Relaxed surfaces of Sc3Ni8Pt (R3m)

Miller indices refer to the conventional cell with roughly a = 4.8 Å, c = 23.8 Å. A slab's termination, or an adsorbate's site, needn't be the most stable one. Unless it was free, the lattice is the bulk crystal's, which may come from another functional.

A (11-26) slab (48 Ni, 6 Pt and 18 Sc atoms, net moment 12 μB), relaxed in r2SCAN with the first 26 atoms held:
72
Lattice="8.2939 0 0 2.7646 9.2075 0 0 0 27.1602" pbc="T T F"
Ni 5.516 1.016 11.53
Ni 6.907 5.636 11.54
Sc 2.765 6.876 12.295
Pt 1.382 2.364 12.351
Ni 3.462 0.4 12.543
Ni 7.609 0.388 12.563
Ni 4.147 2.711 12.562
Ni 4.84 5.015 12.559
Ni 8.987 5.012 12.565
Ni 5.529 7.31 12.559
Sc 6.912 2.982 12.727
Sc 8.294 7.932 12.938
Ni 2.761 4.391 13.585
Ni 4.134 8.979 13.575
Sc 6.912 5.631 14.34
Pt 5.529 1.119 14.396
Ni 8.294 1.466 14.607
Ni 4.84 3.767 14.61
Ni 8.987 3.77 14.604
Ni 9.676 6.065 14.604
Ni 6.227 8.35 14.608
Ni 10.374 8.362 14.588
Sc 2.765 1.736 14.772
Sc 4.147 6.687 14.983
Ni 6.907 3.146 15.63
Ni 8.281 7.734 15.62
Ni 6.963 8.158 7.71
Sc 0.094 0.117 8.201
Ni 2.762 0.573 8.549
Ni 7.599 2.884 8.472
Ni 8.97 7.45 8.491
Ni 3.405 2.991 8.559
Pt 9.717 4.828 8.557
Ni 4.109 5.202 8.58
Ni 4.902 7.521 8.58
Sc 6.93 5.444 8.707
Sc 5.475 1.275 8.8
Ni 1.339 2.258 9.366
Ni 2.779 6.909 9.43
Pt 5.536 3.61 10.181
Sc 6.945 8.124 10.261
Ni 7.588 1.642 10.442
Ni 3.444 1.651 10.523
Ni 8.269 3.945 10.532
Ni 4.829 6.264 10.545
Ni 9.697 8.58 10.455
Ni 8.999 6.29 10.553
Sc 2.784 4.213 10.785
Sc 4.151 9.182 10.911
Sc 2.75 4.392 16.371
Pt 4.196 9.045 16.427
Ni 9.019 2.52 16.643
Ni 10.401 7.106 16.637
Ni 4.154 0.225 16.663
Ni 4.843 2.547 16.689
Ni 5.489 4.817 16.686
Ni 6.212 7.105 16.661
Sc 6.925 0.535 16.756
Sc 8.266 5.368 16.967
Ni 2.807 1.935 17.74
Ni 4.116 6.499 17.768
Pt 8.285 7.774 18.346
Ni 0.663 1.241 18.573
Ni 5.114 1.221 18.625
Sc 7.011 3.081 18.561
Ni 2.005 5.896 18.648
Ni 2.621 8.258 18.604
Ni 1.363 3.601 18.664
Ni 6.235 5.771 18.689
Sc 5.602 8.552 18.733
Sc 4.063 4.048 18.998
Ni 8.269 5.282 19.534

A (0001) slab (16 Ni, 2 Pt and 6 Sc atoms, net moment 3.4 μB), relaxed in r2SCAN with the first 8 atoms held:
24
Lattice="4.7885 0 0 -2.3942 4.1469 0 0 0 28.9787" pbc="T T F"
Pt 0 0 12.942
Ni 0 2.765 13.347
Sc 2.394 1.382 13.664
Ni 0 1.378 15.314
Ni -1.201 3.458 15.314
Ni 1.201 3.458 15.314
Sc 2.394 1.382 16.766
Ni 0 0 17.274
Ni 1.185 0.684 7.574
Ni 3.604 0.684 7.574
Ni 2.394 2.779 7.574
Sc 0 2.765 8.754
Ni 2.394 1.382 9.442
Sc 0 0 10.133
Ni -1.182 2.082 11.366
Ni 1.182 2.082 11.366
Ni 0 4.13 11.366
Sc 0 2.765 17.987
Ni 1.204 0.695 19.239
Ni 3.584 0.695 19.239
Ni 2.394 2.756 19.239
Pt 0 2.765 20.749
Ni 2.394 1.382 21.158
Sc 0 0 21.501

A (10-11) slab (24 Ni, 3 Pt and 9 Sc atoms, net moment 5.8 μB), relaxed in r2SCAN with the first 12 atoms held:
36
Lattice="4.7885 0 0 -2.3942 7.985 0 0 0 26.3833" pbc="T T F"
Sc 2.394 3.772 11.534
Ni 0 2.344 11.79
Ni -1.209 6.316 11.782
Ni 1.209 6.316 11.782
Sc 2.394 0.718 12.071
Ni 0 4.512 12.808
Pt 0 0.245 13.558
Ni 1.194 2.701 13.826
Ni 3.595 2.701 13.826
Ni 0 6.678 13.844
Sc 2.394 5.469 14.043
Ni 2.394 0.884 14.849
Sc 0 3.175 7.39
Ni 2.394 1.552 7.75
Ni -1.154 5.617 7.802
Ni 1.154 5.617 7.802
Sc 0 0.051 8.153
Ni 2.394 3.776 8.575
Pt 0 7.505 9.42
Ni 1.189 2.027 9.709
Ni 3.599 2.027 9.709
Ni 2.394 5.923 9.776
Sc 0 4.725 9.982
Ni 0 0.174 10.768
Sc 0 4.508 15.661
Ni 2.394 3.113 15.821
Ni -1.177 7.014 15.886
Ni 1.177 7.014 15.886
Sc 0 1.472 16.089
Ni 2.394 5.256 16.978
Pt 2.394 0.967 17.666
Ni 1.183 3.39 17.806
Ni 3.605 3.39 17.806
Ni 2.394 7.529 17.846
Sc 0 6.245 18.148
Ni 0 1.602 18.715

A (01-12) slab (24 Ni, 3 Pt and 9 Sc atoms, net moment 6.7 μB), relaxed in r2SCAN with the first 12 atoms held:
36
Lattice="4.7885 0 0 0 8.3362 0 0 0 25.2275" pbc="T T F"
Sc 2.394 6.961 11.362
Sc 0 3.175 11.497
Ni 0 0.18 11.913
Ni 2.394 4.327 11.916
Sc 2.394 1.551 12.391
Pt 0 5.821 12.427
Ni 0 1.571 13.863
Ni 1.209 3.646 13.853
Ni 3.58 3.646 13.853
Ni 2.394 5.745 13.865
Ni 1.194 7.83 13.864
Ni 3.595 7.83 13.864
Sc 2.394 4.789 7.543
Sc 0 8.205 7.611
Ni 2.394 1.538 7.99
Ni 0 5.709 8.011
Sc 0 2.95 8.501
Pt 2.394 7.25 8.563
Ni 1.189 0.895 9.941
Ni 3.6 0.895 9.941
Ni 2.394 2.965 9.881
Ni 1.188 5.017 9.918
Ni 3.6 5.017 9.918
Ni 0 7.124 9.983
Sc 0 5.644 15.249
Sc 2.394 1.731 15.395
Ni 0 2.958 15.801
Ni 2.394 7.163 15.794
Pt 2.394 4.392 16.407
Sc 0 0.178 16.592
Ni 0 4.389 17.611
Ni 2.394 0.21 17.731
Ni 1.217 2.319 17.699
Ni 3.571 2.319 17.699
Ni 1.201 6.407 17.651
Ni 3.587 6.407 17.651

A (11-26) slab (48 Ni, 6 Pt and 18 Sc atoms, net moment 12 μB), relaxed in r2SCAN with the first 24 atoms held:
72
Lattice="8.2939 0 0 2.7646 9.2075 0 0 0 26.415" pbc="T T F"
Sc 8.294 0.159 11.54
Pt 9.676 4.855 11.596
Ni 2.765 0.593 11.804
Ni 3.462 2.89 11.788
Ni 7.609 2.878 11.808
Ni 4.147 5.201 11.807
Ni 4.84 7.506 11.805
Ni 8.987 7.502 11.811
Sc 6.912 5.472 11.972
Sc 5.529 1.215 12.183
Ni 1.369 2.262 12.82
Ni 2.761 6.881 12.83
Pt 5.529 3.61 13.641
Sc 6.912 8.121 13.585
Ni 7.609 1.645 13.833
Ni 8.987 6.261 13.85
Ni 9.676 8.555 13.849
Ni 3.462 1.633 13.853
Ni 8.294 3.956 13.852
Ni 4.84 6.257 13.856
Sc 2.765 4.227 14.017
Sc 4.147 9.177 14.228
Ni 5.516 1.016 14.865
Ni 6.907 5.636 14.875
Sc 8.374 2.648 7.473
Ni 7.613 5.367 7.719
Ni 2.154 0.82 7.847
Ni 6.124 0.778 7.756
Ni 2.794 3.03 7.802
Ni 3.417 5.478 7.79
Pt 9.7 7.32 7.795
Ni 4.106 7.703 7.825
Sc 6.912 7.888 7.988
Sc 5.491 3.792 8.059
Ni 8.281 0.21 8.65
Ni 9.659 4.735 8.614
Sc 4.179 1.407 9.498
Pt 5.52 6.098 9.452
Ni 6.923 1.869 9.698
Ni 7.604 4.132 9.696
Ni 3.445 4.138 9.765
Ni 8.278 6.427 9.779
Ni 4.816 8.763 9.79
Ni 8.992 8.784 9.789
Sc 2.777 6.707 10.025
Sc 1.396 2.459 10.156
Ni 5.514 3.519 10.748
Ni 6.904 8.124 10.795
Sc 2.753 6.876 15.613
Pt 1.421 2.344 15.657
Ni 3.45 0.391 15.91
Ni 7.639 0.372 15.882
Ni 4.14 2.717 15.899
Ni 4.825 5.042 15.897
Ni 8.992 5.023 15.891
Ni 5.522 7.291 15.931
Sc 6.915 3.026 16.039
Sc 8.276 7.872 16.23
Ni 2.768 4.433 16.961
Ni 4.15 8.923 16.992
Pt 5.475 1.1 17.648
Ni 8.286 1.444 17.834
Ni 8.947 3.739 17.847
Ni 4.94 3.815 17.88
Sc 7.019 5.587 17.863
Ni 9.655 6.099 17.907
Ni 6.261 8.273 17.934
Ni 10.334 8.364 17.891
Sc 2.811 1.87 17.992
Sc 4.051 6.496 18.254
Ni 6.9 3.037 18.717
Ni 8.3 7.803 18.801

A (10-14) slab (32 Ni, 4 Pt and 12 Sc atoms, net moment 7.8 μB), relaxed in r2SCAN with the first 14 atoms held:
48
Lattice="4.7885 0 0 0 9.6136 0 0 0 28.2362" pbc="T T F"
Pt 0 2.589 12.389
Sc 0 7.307 12.451
Ni 2.394 1.305 13.307
Ni 2.394 3.716 13.286
Ni 2.394 6.122 13.289
Ni 2.394 8.518 13.289
Sc 0 0.295 14.001
Sc 0 4.77 14.235
Ni 1.209 2.486 14.987
Ni 3.58 2.486 14.987
Ni 1.201 7.311 14.98
Ni 3.588 7.311 14.98
Sc 2.394 0.079 15.843
Pt 2.394 4.974 15.781
Sc 0 0.162 7.647
Ni 1.231 7.428 8.277
Ni 3.557 7.428 8.277
Ni 1.235 2.472 8.358
Ni 3.554 2.472 8.358
Sc 2.394 4.917 8.816
Pt 2.394 0.158 8.895
Ni 0 6.115 9.798
Ni 0 3.745 9.875
Ni 0 1.307 9.984
Ni 0 8.519 9.957
Sc 2.394 7.449 10.631
Sc 2.394 2.437 10.853
Ni 1.203 4.952 11.537
Ni 3.585 4.952 11.537
Ni 1.188 0.085 11.619
Ni 3.601 0.085 11.619
Ni 0 8.53 16.624
Ni 0 1.305 16.692
Ni 0 3.689 16.726
Ni 0 6.097 16.684
Sc 2.394 2.678 17.418
Sc 2.394 7.145 17.57
Ni 1.192 0.06 18.341
Ni 3.597 0.06 18.341
Ni 1.179 4.857 18.418
Ni 3.61 4.857 18.418
Pt 0 7.428 19.11
Sc 0 2.372 19.304
Ni 2.394 1.374 19.885
Ni 2.394 8.498 19.934
Ni 2.394 6.179 19.995
Ni 2.394 3.683 20.073
Sc 0 5.364 20.676

A (11-20) slab (40 Ni, 5 Pt and 15 Sc atoms, net moment 10 μB), relaxed in r2SCAN:
60
Lattice="8.2939 0 0 2.7646 7.8644 0 0 0 26.8782" pbc="T T F"
Ni 2.232 1.776 7.633
Ni 3.32 5.621 7.586
Sc 4.156 3.177 8.564
Sc 9.572 4.328 8.561
Ni 8.29 1.662 8.734
Ni 5.482 5.525 8.683
Ni 4.142 7.581 8.697
Ni 6.879 3.595 8.815
Sc 6.938 7.846 8.779
Pt 9.811 7.141 8.895
Ni 6.185 1.603 9.76
Ni 3.471 5.56 9.846
Ni 7.6 5.58 9.781
Ni 2.067 1.664 9.878
Ni 4.154 1.663 11.016
Sc 8.31 3.09 11.041
Ni 2.775 3.608 11.019
Ni 9.647 5.52 11.024
Ni 8.288 7.53 11.045
Sc 0.034 0.016 11.137
Sc 5.523 4.3 11.06
Pt 5.544 7.117 11.055
Ni 6.219 1.638 12.231
Ni 2.096 1.653 12.245
Ni 7.597 5.548 12.215
Ni 3.458 5.547 12.256
Sc 4.143 0 13.439
Ni 8.291 1.648 13.439
Sc 4.135 3.077 13.439
Ni 6.903 3.593 13.439
Sc 9.669 4.317 13.439
Ni 5.514 5.549 13.439
Pt 9.655 7.114 13.439
Ni 4.168 7.538 13.439
Ni 6.219 1.638 14.647
Ni 2.096 1.653 14.633
Ni 3.458 5.547 14.622
Ni 7.597 5.548 14.663
Sc 0.034 0.016 15.742
Sc 8.31 3.09 15.838
Sc 5.523 4.3 15.818
Pt 5.544 7.117 15.823
Ni 8.288 7.53 15.833
Ni 4.154 1.663 15.862
Ni 2.775 3.608 15.859
Ni 9.647 5.52 15.854
Ni 2.067 1.664 17
Ni 3.471 5.56 17.032
Ni 6.185 1.603 17.118
Ni 7.6 5.58 17.097
Pt 9.811 7.141 17.983
Ni 8.29 1.662 18.145
Ni 6.879 3.595 18.064
Sc 6.938 7.846 18.1
Ni 5.482 5.525 18.195
Ni 4.142 7.581 18.181
Sc 4.156 3.177 18.314
Sc 9.572 4.328 18.317
Ni 2.232 1.776 19.246
Ni 3.32 5.621 19.292

A (11-23) slab (40 Ni, 5 Pt and 15 Sc atoms, net moment 10 μB), relaxed in r2SCAN with the first 21 atoms held:
60
Lattice="8.2939 0 0 -1.3823 8.2208 0 0 0 26.3466" pbc="T T F"
Pt 1.382 4.74 11.334
Ni 4.147 5.128 11.452
Sc 6.912 5.431 11.545
Ni 3.462 2.885 12.009
Ni 7.609 2.878 12.031
Ni 2.761 7.01 12.025
Sc 0 0.178 12.448
Ni 2.765 0.664 12.596
Sc 5.529 1.361 12.808
Ni 1.369 2.533 13.165
Ni 0.693 6.662 13.167
Ni 4.84 6.66 13.174
Pt 5.529 4.043 13.625
Ni 0 4.431 13.743
Sc 2.765 4.734 13.835
Ni 3.462 2.181 14.321
Ni 7.609 2.188 14.299
Ni 6.907 6.313 14.316
Sc 2.765 7.701 14.738
Ni 5.529 8.187 14.886
Sc 1.382 0.663 15.099
Ni 7.479 4.253 7.569
Sc -0.036 1.601 7.907
Ni 2.721 1.986 8.186
Sc 5.4 2.984 8.236
Ni 1.321 3.823 8.587
Ni 4.768 8.062 8.618
Ni 0.773 8.086 8.702
Pt 5.593 5.544 9.15
Ni 0.039 5.837 9.17
Sc 2.786 6.059 9.299
Ni 6.924 7.741 9.645
Ni 3.428 3.615 9.709
Ni 7.6 3.593 9.724
Sc 4.19 0.868 10.143
Ni 6.91 1.382 10.25
Sc 1.395 2.04 10.544
Ni 5.502 3.232 10.857
Ni 0.678 7.359 10.896
Ni 4.848 7.388 10.886
Ni 0.709 5.984 15.44
Ni 5.505 1.802 15.459
Ni 4.834 6.016 15.462
Pt 1.422 3.328 15.876
Ni 4.149 3.766 15.995
Sc 6.934 4.124 16.055
Ni 7.596 1.454 16.586
Ni 2.776 5.683 16.631
Ni 3.479 1.509 16.686
Ni 1.327 7.531 17.109
Sc 6.976 7.06 17.29
Sc 4.016 8.103 17.5
Ni 1.356 1.174 17.704
Ni 0.663 5.254 17.654
Ni 4.926 5.302 17.682
Pt 5.582 2.699 17.968
Ni -0.014 3.057 18.156
Sc 2.853 3.505 18.21
Ni 6.913 4.827 18.699
Ni 7.463 0.937 18.791

A (01-15) slab (32 Ni, 4 Pt and 12 Sc atoms, net moment 8 μB), relaxed in r2SCAN with the first 18 atoms held:
48
Lattice="4.7885 0 0 2.3942 10.4699 0 0 0 27.1797" pbc="T T F"
Sc 2.394 4.995 11.632
Ni 2.394 9.531 11.939
Pt 4.788 3.539 12.194
Ni 1.209 0.99 12.704
Ni 3.58 0.99 12.704
Ni 4.788 6.231 12.725
Ni 2.394 2.931 13.5
Sc 4.788 9.166 13.458
Sc 2.394 7.324 13.68
Ni 1.194 4.867 14.278
Ni 3.595 4.867 14.278
Ni 2.394 10.077 14.277
Sc 4.788 2.257 14.747
Ni 4.788 6.794 15.054
Pt 2.394 0.802 15.309
Ni 2.394 3.494 15.84
Ni 3.58 8.722 15.819
Ni 5.997 8.722 15.819
Sc 4.788 2.481 7.603
Ni 4.788 5.268 8.128
Ni 3.58 10.434 8.257
Ni 5.997 10.434 8.257
Sc 4.788 7.712 8.633
Ni 2.394 1.83 8.811
Pt 2.394 6.222 9.169
Ni 1.207 3.775 9.474
Ni 3.582 3.775 9.474
Ni 2.394 8.9 9.551
Sc 4.788 1.464 10.384
Ni 4.788 5.648 10.413
Sc 4.788 10.055 10.587
Ni 2.394 2.39 11.137
Ni 3.595 7.607 11.165
Ni 5.982 7.607 11.165
Sc 2.394 6.413 16.528
Ni 4.788 0.189 16.57
Sc 4.788 4.608 16.79
Ni 1.188 2.141 17.414
Ni 3.601 2.141 17.414
Ni 4.788 7.354 17.373
Sc 4.788 10.105 17.872
Ni 2.394 4.057 18.201
Pt 2.394 8.379 18.475
Ni 4.788 0.505 18.838
Ni 3.588 5.969 18.886
Ni 5.989 5.969 18.886
Sc 4.788 3.288 19.383
Ni 4.788 8.02 19.521

A (1 0 -1 10) slab (40 Ni, 5 Pt and 15 Sc atoms, net moment 10.6 μB), relaxed in r2SCAN with the first 17 atoms held:
60
Lattice="4.7885 0 0 0 15.9037 0 0 0 25.1325" pbc="T T F"
Sc 0 2.972 10.912
Ni 0 7.396 11.531
Ni 2.394 15.347 11.551
Pt 2.394 3.816 12.224
Sc 0 11.714 12.318
Ni 1.209 1.228 12.567
Ni 3.58 1.228 12.567
Ni 0 5.218 12.555
Ni 1.194 9.193 12.553
Ni 3.595 9.193 12.553
Ni 2.394 13.167 12.559
Sc 0 14.729 12.61
Sc 2.394 6.576 12.963
Ni 0 3.047 13.602
Ni 2.394 11 13.581
Pt 0 7.42 14.274
Sc 2.394 15.319 14.368
Ni 2.394 8.077 7.627
Sc 0 4.374 8.165
Pt 2.394 12.508 8.444
Ni 2.394 5.977 8.463
Ni 1.23 9.95 8.49
Ni 3.558 9.95 8.49
Ni 0 13.806 8.477
Ni 1.166 1.982 8.608
Ni 3.623 1.982 8.608
Sc 0 7.479 8.61
Sc 2.394 15.303 8.845
Ni 2.394 3.79 9.426
Ni 0 11.716 9.431
Pt 0 0.119 10.029
Sc 2.394 8.105 10.267
Ni 1.185 5.564 10.461
Ni 3.603 5.564 10.461
Ni 0 9.559 10.482
Ni 1.176 13.534 10.533
Ni 3.613 13.534 10.533
Ni 2.394 1.602 10.559
Sc 2.394 11.086 10.659
Ni 0 0.83 14.612
Ni 2.394 8.797 14.562
Ni 1.194 12.807 14.607
Ni 3.594 12.807 14.607
Sc 2.394 2.457 14.655
Ni 1.174 4.884 14.666
Ni 3.615 4.884 14.666
Sc 0 10.171 14.915
Ni 2.394 6.736 15.741
Ni 0 14.53 15.704
Pt 2.394 10.956 16.225
Sc 0 2.971 16.457
Ni 1.227 0.445 16.563
Ni 3.562 0.445 16.563
Ni 2.394 4.46 16.645
Ni 1.191 8.674 16.601
Ni 3.597 8.674 16.601
Ni 0 12.211 16.583
Sc 0 6.198 16.704
Sc 2.394 13.585 16.908
Ni 2.394 2.304 17.365

A (11-23) slab (40 Ni, 5 Pt and 15 Sc atoms, net moment 9.6 μB), relaxed in r2SCAN with the first 23 atoms held:
60
Lattice="8.2939 0 0 -1.3823 8.2208 0 0 0 25.8881" pbc="T T F"
Ni 1.369 2.533 10.897
Ni 0.693 6.662 10.899
Ni 4.84 6.66 10.906
Pt 5.529 4.043 11.356
Ni 0 4.431 11.474
Sc 2.765 4.734 11.567
Ni 7.609 2.188 12.031
Ni 6.907 6.313 12.047
Ni 3.462 2.181 12.053
Sc 2.765 7.701 12.47
Ni 5.529 8.187 12.618
Sc 1.382 0.663 12.83
Ni 5.516 1.836 13.187
Ni 0.693 5.963 13.196
Ni 4.84 5.965 13.189
Pt 1.382 3.345 13.647
Ni 4.147 3.733 13.765
Sc 6.912 4.037 13.857
Ni 3.462 1.49 14.321
Ni 7.609 1.484 14.343
Ni 2.761 5.615 14.338
Sc 6.912 7.004 14.761
Ni 1.382 7.49 14.909
Ni 3.292 3.557 7.581
Ni -0.597 3.685 7.607
Ni 6.945 7.831 7.704
Sc 4.219 0.873 7.89
Ni 6.904 1.412 8.098
Sc 1.33 2.107 8.263
Ni 5.478 3.214 8.534
Ni 0.673 7.333 8.616
Ni 4.875 7.463 8.715
Pt 1.41 4.81 9.091
Ni 4.123 5.145 9.203
Sc 6.896 5.451 9.331
Ni 3.48 2.882 9.733
Ni 2.767 7.016 9.683
Ni 7.574 2.915 9.779
Sc 0.025 0.183 10.196
Ni 2.778 0.666 10.275
Sc 5.536 1.365 10.554
Sc 4.122 8.165 15.124
Ni 1.351 1.083 15.475
Ni 0.692 5.323 15.496
Ni 4.861 5.287 15.468
Pt 5.563 2.636 15.861
Ni 0.002 3.081 16.005
Sc 2.799 3.395 16.036
Ni 3.387 0.68 16.722
Ni 7.619 0.792 16.697
Ni 6.943 5.011 16.674
Sc 2.819 6.324 17.189
Ni 5.423 6.829 17.17
Sc -0.144 7.422 17.499
Ni 4.794 4.486 17.64
Ni 5.493 0.549 17.671
Ni 0.9 4.587 17.704
Pt 1.427 2.036 17.889
Ni 3.969 2.386 18.199
Sc 6.984 2.802 18.185

A (20-25) slab (48 Ni, 6 Pt and 18 Sc atoms, net moment 11.9 μB), relaxed in r2SCAN with the first 29 atoms held:
72
Lattice="4.7885 0 0 -2.3942 17.1804 0 0 0 27.0756" pbc="T T F"
Ni -1.209 16.461 11.533
Ni 1.209 16.461 11.533
Ni 0 7.879 11.552
Sc 2.394 13.932 11.897
Sc 2.394 6.752 12.032
Ni 0 10.246 12.007
Ni 1.194 4.012 12.479
Ni 3.595 4.012 12.479
Ni 0 12.605 12.485
Pt 0 1.563 12.803
Ni 0 14.953 12.958
Sc 2.394 11.092 13.145
Ni 2.394 0.123 13.45
Ni -1.186 8.705 13.432
Ni 1.186 8.705 13.432
Sc 0 6.176 13.795
Ni 2.394 2.49 13.905
Sc 2.394 16.176 13.931
Ni 2.394 4.849 14.383
Ni -1.194 13.436 14.377
Ni 1.194 13.436 14.377
Pt 0 10.987 14.701
Ni 2.394 7.197 14.856
Sc 0 3.336 15.043
Ni 1.209 0.949 15.33
Ni 3.58 0.949 15.33
Ni 2.394 9.547 15.348
Sc 0 15.6 15.694
Ni 2.394 11.914 15.803
Sc 0 0.108 7.663
Ni -1.156 14.866 7.834
Ni 1.156 14.866 7.834
Sc 0 12.386 8.003
Ni 2.394 10.89 8.737
Ni 1.234 2.256 8.827
Ni 3.555 2.256 8.827
Pt 0 17.059 8.877
Ni 2.394 13.241 9.013
Sc 0 9.53 9.482
Ni 1.232 7.082 9.718
Ni 3.557 7.082 9.718
Ni 2.394 15.596 9.69
Sc 2.394 4.543 9.806
Ni 0 0.785 10.169
Sc 0 14.482 10.169
Ni -1.189 11.808 10.534
Ni 1.189 11.808 10.534
Ni 0 3.186 10.583
Pt 2.394 9.317 10.847
Ni 0 5.526 10.999
Sc 2.394 1.71 11.26
Sc 0 8.409 15.852
Ni 2.394 14.325 16.208
Ni 1.205 5.648 16.261
Ni 3.583 5.648 16.261
Pt 2.394 3.232 16.608
Ni 2.394 16.683 16.802
Sc 0 12.778 16.857
Ni 0 1.923 17.163
Ni -1.216 10.342 17.237
Ni 1.216 10.342 17.237
Ni 0 4.191 17.596
Sc 2.394 7.737 17.636
Sc 2.394 0.721 17.708
Ni 0 6.664 18.012
Ni -1.177 15.09 18.061
Ni 1.177 15.09 18.061
Pt 2.394 12.765 18.49
Ni 0 8.886 18.657
Ni 0 11.325 19.027
Ni 0 13.55 19.364
Sc 2.394 10.383 19.55
